Relaxed crystal structures

TeO2 (Pbcn), relaxed in PBE:
{"group": "Pbcn", "cell": {"a": 6.607, "b": 5.855, "c": 5.334}, "sites": [["Te", "4c", 0, 0.1478, 0.25], ["O", "8d", 0.1717, 0.0728, 0.5761]]}

TeO2 (Pbcn), relaxed in r2SCAN:
{"group": "Pbcn", "cell": {"a": 6.768, "b": 5.425, "c": 5.215}, "sites": [["Te", "4c", 0, 0.1623, 0.25], ["O", "8d", 0.1639, 0.0761, 0.5769]]}

TeO2 (Pnma), relaxed in r2SCAN:
{"group": "Pnma", "cell": {"a": 5.392, "b": 3.938, "c": 8.439}, "sites": [["Te", "4c", 0.2389, 0.25, 0.0658], ["O", "4c", 0.3856, 0.25, 0.5169], ["O", "4c", 0.085, 0.75, 0.3798]]}

TeO2 (P3221), relaxed in r2SCAN:
{"group": "P3_221", "cell": {"a": 4.624, "c": 7.668}, "sites": [["Te", "3a", 0.6311, 0, "2/3"], ["O", "6c", 0.532, 0.3236, 0.7509]]}

TeO2 (P21/c), relaxed in PBE:
{"group": "P2_1/c", "cell": {"a": 6.424, "b": 5.637, "c": 5.758, "beta": 102.1}, "sites": [["Te", "4e", 0.2287, 0.0324, 0.172], ["O", "4e", 0.3353, 0.2384, 0.4762], ["O", "4e", 0.9443, 0.1517, 0.1432]]}

BaTeO3 (R3m), relaxed in r2SCAN:
{"group": "R3m", "cell": {"a": 6.38, "c": 7.397}, "sites": [["Ba", "3a", 0, 0, 0], ["Te", "3a", 0, 0, 0.5021], ["O", "9b", 0.1464, 0.8536, 0.3663]]}
